Relaxed surfaces of RuTeS (Pbca)

Miller indices refer to the conventional cell with roughly a = 6.1 Å, b = 6.2 Å, c = 12.1 Å. A slab's termination, or an adsorbate's site, needn't be the most stable one. Unless it was free, the lattice is the bulk crystal's, which may come from another functional.

A (001) slab (8 Ru, 8 S and 8 Te atoms), relaxed in r2SCAN:
24
Lattice="6.06 0 0 0 6.1662 0 0 0 24.7834" pbc="T T F"
Te 3.768 0.062 7.255
Te 5.322 3.145 7.255
Ru 6.052 0.894 8.278
Ru 3.038 3.977 8.278
S 2.214 1.741 8.474
S 0.816 4.825 8.474
S 5.22 1.33 10.224
S 3.87 4.413 10.224
Ru 3.13 2.268 10.772
Ru 5.96 5.351 10.772
Te 0.736 2.953 11.536
Te 2.294 6.036 11.536
Te 3.766 2.953 13.247
Te 5.324 6.036 13.247
Ru 0.1 2.268 14.011
Ru 2.93 5.351 14.011
S 2.19 1.33 14.559
S 0.84 4.413 14.559
S 5.244 1.741 16.309
S 3.846 4.825 16.309
Ru 3.022 0.894 16.505
Ru 0.008 3.977 16.505
Te 0.738 0.062 17.529
Te 2.292 3.145 17.529

A (010) slab (16 Ru, 16 S and 16 Te atoms), relaxed in r2SCAN:
48
Lattice="6.06 0 0 0 12.1092 0 0 0 26.0147" pbc="T T F"
Te 5.306 8.285 7.135
Te 2.276 9.878 7.135
Ru 3.001 7.468 8.03
Ru 6.031 10.695 8.03
S 0.797 0.74 8.146
S 3.827 5.314 8.146
S 0.757 6.87 8.646
S 3.787 11.294 8.646
Ru 2.874 1.35 9.036
Ru 5.904 4.704 9.036
Te 5.308 2.175 9.542
Te 2.278 3.88 9.542
Te 3.735 8.226 10.275
Te 0.705 9.938 10.275
Ru 0.033 7.432 10.967
Ru 3.063 10.732 10.967
S 2.255 0.804 11.106
S 5.285 5.251 11.106
S 2.257 6.833 11.828
S 5.287 11.331 11.828
Ru 0.081 1.449 11.971
Ru 3.111 4.606 11.971
Te 3.764 2.157 12.682
Te 0.734 3.898 12.682
Te 5.326 8.212 13.333
Te 2.296 9.952 13.333
Ru 2.949 7.504 14.044
Ru 5.979 10.66 14.044
S 0.773 0.778 14.186
S 3.803 5.277 14.186
S 0.775 6.858 14.908
S 3.805 11.306 14.908
Ru 2.997 1.377 15.047
Ru 6.027 4.678 15.047
Te 5.356 2.171 15.74
Te 2.326 3.883 15.74
Te 3.782 8.229 16.473
Te 0.752 9.935 16.473
Ru 0.156 7.405 16.978
Ru 3.186 10.759 16.978
S 2.273 0.815 17.368
S 5.303 5.24 17.368
S 2.233 6.795 17.869
S 5.263 11.369 17.869
Ru 0.029 1.414 17.985
Ru 3.059 4.641 17.985
Te 3.784 2.231 18.88
Te 0.754 3.824 18.88

A (101) slab (16 Ru, 16 S and 16 Te atoms), relaxed in r2SCAN:
48
Lattice="6.1662 0 0 0 13.541 0 0 0 24.7503" pbc="T T F"
Te 0.716 1.886 7.109
S 1.304 11.851 7.25
Te 3.051 10.129 7.893
S 1.295 6.393 8.001
Ru 5.392 11.305 8.021
Ru 0.632 4.269 8.133
Te 3.297 1.039 8.398
S 4.668 4.329 8.638
Ru 5.301 6.52 8.956
Ru 0.909 13.373 8.984
Te 5.968 9.227 9.314
S 4.89 12.72 9.565
Te 2.842 7.042 9.892
S 1.769 3.738 10.039
Ru 3.954 2.832 10.281
Ru 2.137 9.546 10.388
Te 0.204 1.82 10.667
S 1.827 11.885 10.682
S 4.317 9.783 11.321
Te 5.854 6.282 11.376
Ru 4.052 12.176 11.645
Ru 2.037 5.316 11.759
Te 3.336 1.102 12.102
S 4.267 4.407 12.104
S 1.184 9.125 12.647
Te 0.253 12.43 12.649
Ru 5.12 8.215 12.991
Ru 0.969 1.355 13.106
S 1.234 3.748 13.429
Te 2.771 7.249 13.374
S 4.91 1.647 14.068
Te 3.287 11.712 14.083
Ru 5.22 3.986 14.363
Ru 0.871 10.699 14.469
S 4.852 9.794 14.712
Te 5.925 6.49 14.859
S 1.807 0.812 15.185
Te 2.885 4.305 15.436
Ru 3.992 0.158 15.766
Ru 2.218 7.012 15.794
S 1.585 9.202 16.112
Te 0.213 12.492 16.352
Ru 3.715 9.262 16.618
Ru 2.309 2.227 16.729
S 4.378 7.139 16.75
Te 6.135 3.403 16.857
S 4.387 1.68 17.5
Te 3.799 11.645 17.641
